Relaxed structures from a DFT study of interstitial H in amorphous In-Sn oxide (In:Sn = 9:1)

They can include metastable forms and reference structures, such as a clean host or a free molecule. Learned potentials proposed many of the starting structures, and made any amorphous part.

A periodic cell (HIn54O93Sn6, charge -1), relaxed in r2SCAN:
154
Lattice="12.6427 0 0 0 12.6427 0 0 0 12.6427" pbc="T T T"
O 6.092 9.537 0.014
O 3.473 7.796 0.093
O 11.691 10.72 0.072
O 1.263 12.61 0.125
O 10.702 1.397 0.341
O 12.447 5.126 0.283
O 5.378 4.281 0.389
In 1.386 7.72 0.482
O 9.9 4.004 0.578
Sn 4.09 9.589 0.719
In 6.803 11.408 0.919
In 8.803 2.021 1.036
In 10.515 9.355 0.97
In 1.681 1.85 1.106
O 8.611 8.71 1.128
O 8.568 12.496 1.146
O 3.569 0.906 1.192
H 6.012 1.837 1.161
Sn 10.589 5.836 1.152
O 5.882 6.897 1.25
O 2.071 9.695 1.162
O 11.578 7.626 1.259
In 0.59 11.17 1.476
O 2.686 3.679 1.59
In 7.064 5.043 1.609
In 4.624 2.798 1.751
O 12.584 2.92 1.795
O 4.762 11.196 1.788
O 8.857 6.056 2.23
In 0.97 4.776 2.335
O 1.539 6.835 2.279
O 7.668 3.189 2.372
O 10.133 10.278 2.828
O 12.091 12.25 2.808
O 4.176 8.858 2.898
O 0.138 9.506 2.917
O 7.293 10.676 2.909
O 9.758 1.491 3.029
O 11.573 5.546 2.996
In 3.458 12.591 3.022
In 11.886 1.588 3.22
In 5.164 7.044 3.232
In 8.987 12.075 3.246
O 1.675 1.314 3.251
O 5.656 5.03 3.339
In 8.578 8.929 3.333
In 2.151 8.98 3.441
In 12.119 7.583 3.532
O 4.391 1.893 3.755
O 2.182 11.071 3.776
O 7.259 0.623 3.929
O 6.701 8.208 4.015
In 5.599 10.195 4.014
Sn 8.223 2.358 4.138
In 9.557 5.765 4.215
O 10.092 7.694 4.213
O 1.569 4.412 4.33
In 11.846 10.882 4.377
In 2.641 2.67 4.634
O 9.538 3.809 4.567
O 1.361 7.488 4.745
O 4.542 11.899 4.792
O 10.112 11.85 5.031
O 11.976 2.327 5.149
In 5.655 1.031 5.295
O 4.438 6.816 5.329
In 5.85 4.875 5.424
O 11.945 9.006 5.411
O 6.761 2.944 5.489
In 2.522 5.829 5.499
O 8.573 9.578 5.524
O 7.795 6.028 5.578
In 2.517 11.492 5.837
O 9.051 1.704 5.956
O 3.809 4.161 5.96
O 2.309 1.186 6.122
In 7.304 8.101 6.118
O 5.665 9.65 6.124
Sn 10.459 3.162 6.246
O 0.383 11.66 6.171
O 2.72 9.359 6.264
O 10.705 5.257 6.481
In 10.258 9.051 6.609
In 0.267 1.239 6.658
In 0.919 8.429 6.686
In 9.145 12.405 6.782
O 6.954 12.629 6.81
In 4.332 8.207 7.112
O 4.934 1.811 7.206
O 1.305 6.337 7.219
In 8.692 5.5 7.433
O 11.053 0.597 7.512
O 6.336 4.751 7.571
In 5.66 11.157 7.599
In 7.299 2.176 7.666
O 11.912 3.094 7.734
O 9.173 7.624 7.701
O 3.588 11.708 7.681
O 9.079 3.48 7.849
In 12.309 5.192 7.89
O 6.324 7.664 7.879
O 12.097 9.37 7.936
O 9.856 10.763 7.947
In 4.483 3.782 7.992
In 3.112 1.041 8.223
O 4.036 6.365 8.302
In 12.072 11.549 8.254
O 0.969 0.544 8.542
O 8.729 0.91 8.824
O 2.781 3.016 8.813
O 4.516 9.539 8.842
O 1.785 8.488 9.031
In 10.571 1.938 9.169
Sn 6.041 6.167 9.173
O 11.556 6.822 9.18
O 6.816 11.049 9.377
O 6.247 1.95 9.528
O 8.136 5.728 9.514
In 2.322 6.505 9.451
In 2.798 10.519 9.559
O 0.87 4.93 9.654
In 8.888 10.329 9.718
Sn 12.506 8.839 9.838
In 9.521 7.382 9.857
O 5.18 4.577 10.044
O 0.672 10.761 9.96
O 2.917 12.627 10.177
O 11.419 0.289 10.314
In 7.38 0.421 10.399
O 10.609 9.168 10.437
O 10.771 3.609 10.515
In 5.787 9.489 10.507
O 7.915 8.648 10.573
In 0.852 0.357 10.72
In 2.458 3.576 10.791
O 5.618 7.308 10.819
In 12.122 5.766 10.967
O 8.736 11.663 11.237
In 5.86 3.033 11.323
In 8.922 4.44 11.263
O 2.8 5.568 11.307
O 0.525 7.629 11.296
O 3.893 10.493 11.491
O 3.929 2.285 11.567
O 0.933 2.4 11.635
O 7.923 2.545 11.723
O 10.178 6.287 11.67
In 4.009 0.145 11.941
O 6.06 12.567 11.952
In 10.454 12.263 12.122
O 7.563 5.642 12.258
In 4.59 6.079 12.272
In 11.711 3.082 12.448
In 7.347 7.717 12.505

A periodic cell (HIn54O93Sn6, charge -1), relaxed in HSE06:
154
Lattice="12.6427 0 0 0 12.6427 0 0 0 12.6427" pbc="T T T"
O 6.083 9.537 0.018
O 0.988 0 0.123
O 3.491 7.824 0.097
O 11.639 10.65 0.093
O 10.642 1.388 0.271
O 12.425 5.085 0.267
O 5.365 4.288 0.382
In 1.427 7.747 0.468
O 9.9 3.985 0.562
Sn 4.096 9.613 0.723
In 8.786 1.994 1.027
In 10.465 9.323 1.015
In 6.794 11.393 0.955
O 3.447 0.781 1.127
In 1.598 1.786 1.108
H 5.947 1.779 1.157
Sn 10.582 5.796 1.159
O 8.562 8.715 1.179
O 2.074 9.722 1.167
O 8.506 12.507 1.19
O 5.873 6.888 1.255
O 11.511 7.596 1.27
O 2.627 3.618 1.485
In 0.528 11.143 1.471
In 4.527 2.721 1.603
In 7.04 5.011 1.611
O 12.542 2.884 1.792
O 4.778 11.187 1.813
O 8.846 5.995 2.211
O 1.492 6.814 2.23
In 0.955 4.746 2.289
O 7.666 3.159 2.36
O 10.118 10.303 2.837
O 4.17 8.858 2.902
O 0.13 9.5 2.916
O 12.13 12.244 2.864
O 9.76 1.493 3.03
O 11.581 5.513 2.978
O 7.282 10.686 2.959
In 3.446 12.591 3.029
O 1.685 1.318 3.25
In 11.868 1.579 3.245
In 5.192 7.073 3.246
In 8.964 12.093 3.26
O 5.722 5.096 3.378
In 2.146 9.002 3.416
In 8.578 8.963 3.384
In 12.128 7.552 3.478
O 4.38 1.883 3.702
O 2.223 11.053 3.819
O 7.27 0.645 3.96
O 6.696 8.241 4.045
In 5.581 10.209 4.035
Sn 8.232 2.37 4.137
O 10.106 7.677 4.118
In 9.521 5.777 4.192
O 1.648 4.425 4.254
In 11.807 10.859 4.387
In 2.662 2.669 4.615
O 9.523 3.834 4.58
O 1.369 7.514 4.703
O 4.55 11.921 4.796
O 10.081 11.833 5.039
O 11.972 2.339 5.157
In 5.654 1.053 5.279
O 4.419 6.843 5.336
In 5.862 4.881 5.434
O 11.903 8.994 5.418
O 6.77 2.948 5.488
In 2.527 5.843 5.467
O 7.811 6.053 5.601
O 8.603 9.521 5.553
O 9.083 1.712 5.943
In 2.524 11.479 5.863
O 3.81 4.178 5.954
O 2.302 1.214 6.116
In 7.288 8.105 6.134
O 5.659 9.673 6.147
Sn 10.456 3.186 6.247
O 0.394 11.659 6.172
O 2.695 9.362 6.354
O 10.716 5.258 6.509
In 0.267 1.235 6.643
In 0.896 8.414 6.642
In 10.265 9.058 6.677
O 6.968 0.006 6.825
In 9.168 12.427 6.795
In 4.328 8.226 7.134
O 4.935 1.827 7.193
O 1.288 6.341 7.171
In 8.712 5.518 7.441
O 11.081 0.584 7.513
O 6.31 4.782 7.558
In 5.68 11.178 7.617
In 7.308 2.165 7.662
O 11.898 3.102 7.734
O 9.194 7.622 7.744
O 3.614 11.73 7.684
O 9.05 3.496 7.812
In 12.315 5.201 7.904
O 6.322 7.681 7.889
O 12.135 9.368 7.936
In 4.483 3.791 7.971
O 9.864 10.775 7.963
In 3.116 1.055 8.2
In 12.11 11.548 8.247
O 4.04 6.394 8.309
O 1.001 0.554 8.52
O 8.754 0.935 8.818
O 2.838 3.007 8.871
O 4.527 9.565 8.87
O 1.799 8.462 9.115
In 10.593 1.937 9.155
Sn 6.046 6.175 9.163
O 11.575 6.823 9.196
O 6.843 11.038 9.385
O 6.278 1.93 9.527
O 8.128 5.735 9.51
In 2.345 6.492 9.454
In 2.809 10.516 9.582
O 0.882 4.958 9.657
In 8.904 10.329 9.736
Sn 12.522 8.831 9.836
In 9.528 7.377 9.88
O 0.691 10.757 9.94
O 5.196 4.581 10.014
O 2.928 12.637 10.188
O 11.472 0.296 10.268
In 7.428 0.434 10.411
O 10.623 9.164 10.391
O 10.749 3.58 10.509
In 5.813 9.485 10.514
O 7.938 8.656 10.616
In 0.886 0.394 10.69
In 2.494 3.575 10.838
O 5.631 7.306 10.812
In 12.138 5.787 10.982
O 8.816 11.708 11.212
In 5.886 3.07 11.285
In 8.927 4.443 11.275
O 2.833 5.568 11.306
O 0.469 7.66 11.352
O 3.895 10.514 11.51
O 3.985 2.295 11.616
O 0.94 2.413 11.61
O 7.903 2.565 11.729
O 10.181 6.265 11.659
In 4.088 0.151 11.895
O 6.107 12.525 11.94
In 10.569 12.249 12.057
O 7.565 5.641 12.27
In 4.608 6.103 12.276
In 11.695 3.057 12.428
In 7.346 7.709 12.536

A periodic cell (HIn54O93Sn6, charge -1), relaxed in r2SCAN:
154
Lattice="12.6427 0 0 0 12.6427 0 0 0 12.6427" pbc="T T T"
O 6.106 9.611 0.004
O 11.808 10.814 0.141
O 1.601 0.048 0.236
O 10.401 1.461 0.183
O 12.342 5.151 0.302
O 3.462 7.687 0.309
O 5.414 4.211 0.446
In 7.054 11.503 0.378
In 1.334 7.784 0.532
O 9.787 4.1 0.64
Sn 4.024 9.598 0.639
In 8.622 2.173 0.983
O 2.007 9.73 0.97
In 1.798 2.041 1.106
Sn 10.525 5.958 1.149
In 10.429 9.597 1.053
O 9.056 11.49 1.121
O 8.624 8.629 1.206
O 4.398 11.486 1.241
O 7.018 0.759 1.304
O 3.872 1.429 1.3
O 5.871 6.893 1.258
O 11.464 7.765 1.309
O 2.605 3.957 1.577
In 7.106 5.138 1.639
In 0.725 11.241 1.584
O 12.545 2.895 1.784
In 4.558 3.3 2.123
H 6.938 0.676 2.288
O 1.361 6.876 2.327
In 0.855 4.827 2.386
O 8.849 6.151 2.389
O 7.461 3.224 2.452
O 4.203 9.047 2.846
O 11.978 12.245 2.799
In 3.57 0.081 2.894
O 9.682 1.438 2.899
O 11.522 5.57 2.977
O 0.289 9.567 3.029
O 10.182 10.055 3.097
O 1.724 1.397 3.2
In 11.873 1.589 3.229
In 5.085 7.155 3.18
In 9.188 11.982 3.208
O 5.455 5.032 3.289
In 8.716 8.57 3.355
In 12.187 7.644 3.516
O 2.184 11.266 3.621
In 2.269 9.117 3.701
O 7.295 0.491 3.919
O 4.433 2.053 3.855
O 6.759 8.146 3.954
In 5.908 10.336 3.975
Sn 8.22 2.29 4.119
In 9.711 5.659 4.304
O 1.509 4.4 4.375
O 9.604 3.685 4.497
O 10.229 7.586 4.454
In 11.915 10.908 4.455
In 2.6 2.677 4.717
O 4.519 11.982 4.73
O 1.386 7.479 4.8
O 10.168 11.919 5.058
O 11.964 2.273 5.17
In 5.634 1.034 5.34
O 4.422 6.839 5.265
In 5.823 4.885 5.397
O 6.765 2.934 5.461
In 2.494 5.819 5.523
O 7.791 5.977 5.548
O 12.011 9.057 5.466
O 8.581 9.538 5.464
In 2.53 11.639 5.747
O 9.014 1.689 5.964
O 3.807 4.19 5.978
O 2.709 9.44 6.022
O 5.69 9.636 6.04
In 7.307 8.081 6.091
O 2.27 1.212 6.163
O 0.411 11.705 6.199
Sn 10.454 3.121 6.259
O 10.697 5.217 6.434
In 10.269 9.023 6.575
In 0.261 1.265 6.747
In 0.954 8.464 6.732
In 9.127 12.395 6.795
O 6.931 12.633 6.815
In 4.334 8.21 7.005
O 4.85 1.778 7.187
O 1.287 6.331 7.253
In 8.672 5.527 7.433
In 5.607 11.127 7.516
O 11.045 0.602 7.565
In 7.339 2.283 7.59
O 6.32 4.724 7.553
O 9.171 7.621 7.695
O 3.54 11.713 7.656
O 11.898 3.096 7.757
O 9.097 3.52 7.831
O 6.326 7.638 7.84
In 12.278 5.204 7.889
O 9.824 10.756 7.94
In 4.491 3.724 8.011
O 12.072 9.393 7.972
In 3.1 1.013 8.322
O 4.019 6.399 8.259
In 12.072 11.552 8.298
O 0.965 0.554 8.628
O 4.5 9.523 8.677
O 8.723 0.953 8.773
O 2.724 3.023 8.762
O 1.756 8.5 8.946
Sn 5.996 6.167 9.149
In 10.578 1.927 9.24
O 11.52 6.829 9.187
O 6.804 10.989 9.264
O 6.232 2.102 9.391
In 2.307 6.514 9.42
O 8.101 5.752 9.512
In 2.793 10.489 9.52
O 0.824 4.932 9.661
In 8.859 10.361 9.722
In 9.494 7.418 9.861
Sn 12.484 8.854 9.867
O 0.668 10.755 9.991
In 7.209 0.399 10.099
O 5.141 4.604 10.054
O 2.938 12.542 10.273
O 11.439 0.254 10.364
In 5.725 9.431 10.407
O 10.719 3.623 10.548
O 10.58 9.22 10.461
O 7.886 8.684 10.578
In 2.336 3.588 10.73
In 0.886 0.303 10.818
O 5.584 7.294 10.813
In 12.095 5.782 10.981
In 8.857 4.505 11.25
O 8.59 11.788 11.2
In 5.751 3 11.287
O 2.795 5.563 11.258
O 0.555 7.621 11.279
O 3.881 10.113 11.293
O 3.82 2.277 11.427
O 5.901 12.555 11.594
O 0.853 2.401 11.685
O 7.794 2.699 11.7
O 10.147 6.331 11.662
In 10.42 12.222 12.13
In 3.923 0.196 12.154
O 7.565 5.734 12.307
In 4.563 6.041 12.275
In 11.603 3.096 12.509
In 7.304 7.796 12.519

A periodic cell (HIn54O93Sn6, charge -1), relaxed in HSE06:
154
Lattice="12.6427 0 0 0 12.6427 0 0 0 12.6427" pbc="T T T"
O 6.1 9.617 0.005
O 1.567 0.05 0.246
O 10.382 1.466 0.236
O 11.758 10.822 0.179
O 12.324 5.118 0.289
O 3.466 7.703 0.275
O 5.397 4.232 0.441
In 7.032 11.509 0.396
In 1.369 7.799 0.518
O 9.794 4.095 0.629
Sn 4.016 9.608 0.635
O 1.994 9.749 0.917
In 8.605 2.194 0.994
In 1.778 2.009 1.137
Sn 10.521 5.936 1.146
In 10.397 9.598 1.074
O 9.015 11.496 1.134
O 8.6 8.639 1.235
O 4.376 11.494 1.216
O 7.013 0.775 1.31
O 3.868 1.431 1.297
O 5.863 6.896 1.253
O 11.4 7.755 1.321
O 2.573 3.934 1.553
In 7.092 5.144 1.635
In 0.711 11.23 1.58
O 12.532 2.856 1.801
In 4.519 3.32 2.101
H 6.916 0.71 2.286
O 1.311 6.845 2.274
In 0.84 4.801 2.373
O 8.849 6.121 2.375
O 7.496 3.251 2.471
O 4.155 9.012 2.802
O 12.042 12.256 2.842
In 3.581 0.085 2.895
O 9.649 1.411 2.928
O 11.52 5.539 2.955
O 0.302 9.564 3.032
O 10.159 10.078 3.1
O 1.791 1.386 3.209
In 11.788 1.584 3.234
In 5.101 7.181 3.182
In 9.093 11.963 3.237
O 5.449 5.054 3.289
In 8.726 8.561 3.372
In 12.198 7.63 3.463
O 2.219 11.256 3.64
In 2.279 9.139 3.733
O 7.271 0.534 3.936
O 4.456 2.111 3.851
O 6.774 8.121 3.959
In 6.003 10.404 3.979
Sn 8.217 2.302 4.138
O 1.546 4.4 4.347
In 9.712 5.652 4.278
O 10.263 7.561 4.396
In 11.875 10.894 4.445
O 9.599 3.689 4.515
In 2.615 2.675 4.713
O 4.509 12.038 4.741
O 1.386 7.485 4.767
O 10.127 11.9 5.058
O 11.934 2.256 5.175
O 4.404 6.859 5.259
In 5.624 1.067 5.354
In 5.82 4.883 5.387
O 6.777 2.94 5.489
In 2.495 5.827 5.5
O 11.983 9.066 5.475
O 8.597 9.469 5.463
O 7.802 5.972 5.55
In 2.538 11.654 5.745
O 9.034 1.689 5.977
O 3.808 4.208 5.98
O 2.689 9.436 6.044
O 5.694 9.659 6.039
In 7.281 8.064 6.07
O 2.247 1.234 6.168
O 0.42 11.704 6.186
Sn 10.448 3.138 6.27
O 10.713 5.21 6.448
In 10.262 9.016 6.604
In 0.247 1.26 6.74
In 0.936 8.445 6.704
O 6.937 0.004 6.833
In 9.151 12.402 6.819
In 4.337 8.233 7
O 4.831 1.778 7.198
O 1.272 6.325 7.218
In 8.673 5.538 7.428
O 6.291 4.757 7.53
In 5.612 11.136 7.519
O 11.075 0.549 7.603
In 7.373 2.266 7.597
O 9.198 7.601 7.716
O 3.545 11.726 7.656
O 11.879 3.082 7.761
O 9.075 3.542 7.801
O 6.33 7.647 7.827
In 12.278 5.2 7.899
O 9.801 10.732 7.936
In 4.497 3.715 7.992
O 12.088 9.378 7.966
In 3.083 1.015 8.318
O 4.02 6.443 8.252
In 12.146 11.517 8.251
O 0.97 0.552 8.626
O 4.501 9.54 8.674
O 8.754 0.956 8.782
O 2.752 3.019 8.788
O 1.747 8.471 8.965
Sn 5.992 6.172 9.121
O 11.537 6.818 9.196
In 10.613 1.892 9.26
O 6.809 10.976 9.265
O 6.286 2.082 9.39
In 2.317 6.498 9.399
O 8.094 5.753 9.505
In 2.801 10.483 9.537
O 0.831 4.943 9.658
In 8.872 10.345 9.729
In 9.497 7.403 9.868
Sn 12.491 8.832 9.855
O 5.161 4.595 10.006
O 0.672 10.739 9.965
In 7.221 0.367 10.085
O 2.932 12.537 10.292
O 11.466 0.303 10.445
O 10.59 9.196 10.426
In 5.73 9.418 10.404
O 10.703 3.583 10.557
O 7.897 8.682 10.594
In 2.359 3.581 10.748
In 0.895 0.311 10.827
O 5.593 7.285 10.789
In 12.112 5.789 10.99
O 2.829 5.555 11.227
O 8.616 11.785 11.182
In 5.769 3.024 11.26
In 8.865 4.515 11.258
O 0.521 7.634 11.308
O 3.897 10.089 11.281
O 3.862 2.28 11.413
O 10.159 6.311 11.647
O 5.92 12.548 11.593
O 0.874 2.411 11.697
O 7.779 2.749 11.731
In 3.948 0.225 12.152
In 10.403 12.242 12.162
O 7.587 5.756 12.322
In 4.573 6.065 12.264
In 11.601 3.076 12.506
In 7.305 7.809 12.538

A periodic cell (In54O93Sn6), relaxed in r2SCAN:
153
Lattice="12.6427 0 0 0 12.6427 0 0 0 12.6427" pbc="T T T"
O 6.17 9.65 0.001
O 11.899 10.663 0.006
O 3.638 7.719 0.146
O 10.447 1.364 0.174
In 7.227 11.525 0.214
O 1.677 12.631 0.188
O 12.325 5.106 0.294
In 1.564 7.557 0.342
O 5.43 4.127 0.49
O 9.757 4.02 0.625
Sn 4.098 9.607 0.637
O 9.271 11.225 0.849
In 8.609 2.041 0.954
In 10.475 9.504 1.047
In 1.857 2.014 1.092
O 2.073 9.572 1.084
Sn 10.508 5.869 1.156
O 3.918 1.355 1.302
O 5.899 6.822 1.288
O 8.605 8.542 1.292
O 11.379 7.667 1.375
In 0.71 11.162 1.436
O 4.446 11.418 1.38
O 7.561 0.329 1.6
In 7.127 5.024 1.618
O 2.664 3.905 1.653
O 12.601 2.868 1.778
In 4.633 3.196 2.178
O 1.437 6.872 2.231
O 7.336 3.061 2.41
In 0.889 4.795 2.404
O 8.829 6.016 2.384
O 12.054 12.234 2.682
In 3.527 0.041 2.912
O 9.719 1.529 2.893
O 4.178 8.907 2.858
O 0.118 9.555 2.898
In 9.102 12.095 2.948
O 11.546 5.527 3.007
O 10.073 10.15 3.065
O 1.767 1.344 3.193
In 11.872 1.552 3.192
In 5.164 7.053 3.209
O 5.518 4.974 3.349
In 2.107 8.958 3.331
In 8.683 8.657 3.403
In 12.112 7.608 3.493
O 2.24 11.087 3.67
O 4.448 1.95 3.901
O 6.654 8.434 3.928
Sn 8.178 2.234 4.112
O 7.402 0.385 4.232
In 5.323 10.058 4.232
In 9.682 5.665 4.295
In 11.818 10.905 4.344
O 1.552 4.385 4.389
O 10.156 7.599 4.435
O 9.463 3.717 4.533
In 2.63 2.647 4.741
O 1.38 7.474 4.71
O 4.557 11.891 4.708
O 10.164 12.062 4.866
O 11.954 2.314 5.108
O 4.474 6.828 5.299
In 5.682 0.959 5.384
O 11.989 9.045 5.391
O 6.745 2.919 5.511
In 5.811 4.873 5.472
In 2.526 5.818 5.521
O 8.587 9.588 5.497
O 7.731 6.078 5.575
In 2.436 11.498 5.757
O 9.024 1.73 6.01
O 3.816 4.161 6.03
O 2.2 1.118 6.094
Sn 10.463 3.165 6.215
In 7.326 8.151 6.196
O 2.761 9.347 6.172
O 5.672 9.625 6.224
O 0.331 11.641 6.154
O 10.728 5.265 6.37
In 0.19 1.198 6.643
In 10.3 9.026 6.581
In 9.099 12.356 6.609
In 0.942 8.453 6.654
O 6.941 12.612 6.951
O 4.717 1.623 7.135
O 1.298 6.362 7.221
In 4.305 8.167 7.153
In 8.717 5.597 7.422
O 11.003 0.579 7.511
In 7.476 2.336 7.57
O 6.295 4.702 7.622
In 5.546 11.189 7.642
O 3.462 11.65 7.639
O 11.905 3.102 7.711
O 9.147 7.68 7.7
O 9.158 3.623 7.812
In 12.298 5.207 7.855
O 6.318 7.621 7.902
O 12.089 9.356 7.937
O 9.809 10.781 7.883
In 4.591 3.534 8.057
In 2.988 0.982 8.243
In 12.028 11.545 8.285
O 4.022 6.399 8.367
O 0.906 0.566 8.572
O 8.744 1.076 8.801
O 2.771 3.011 8.794
O 4.496 9.534 8.786
O 1.766 8.488 9.03
In 10.633 1.936 9.199
Sn 6.008 6.129 9.195
O 11.474 6.773 9.167
O 6.184 2.218 9.288
O 6.75 11.045 9.368
O 8.116 5.758 9.506
In 2.287 6.502 9.471
In 2.775 10.492 9.541
O 0.836 4.921 9.646
In 8.837 10.391 9.67
In 9.486 7.426 9.893
Sn 12.49 8.85 9.857
O 0.66 10.759 9.956
In 7.222 0.514 10.07
O 2.939 12.567 10.215
O 11.473 0.239 10.297
O 5.153 4.661 10.268
O 10.579 9.237 10.385
In 5.749 9.421 10.454
O 10.744 3.62 10.555
O 7.92 8.725 10.611
In 2.333 3.598 10.745
In 0.909 0.325 10.774
O 5.658 7.312 10.84
In 12.028 5.7 10.952
O 8.621 11.884 11.083
In 8.84 4.461 11.239
In 5.718 2.901 11.341
O 0.475 7.567 11.27
O 2.72 5.598 11.384
O 3.922 10.332 11.372
O 3.763 2.264 11.48
O 5.974 0.216 11.7
O 0.857 2.371 11.685
O 7.785 2.63 11.667
O 10.11 6.301 11.678
In 10.515 12.136 12.04
In 3.928 0.117 12.139
In 4.666 5.939 12.211
O 7.525 5.682 12.284
In 11.601 3.033 12.529
In 7.325 7.761 12.555
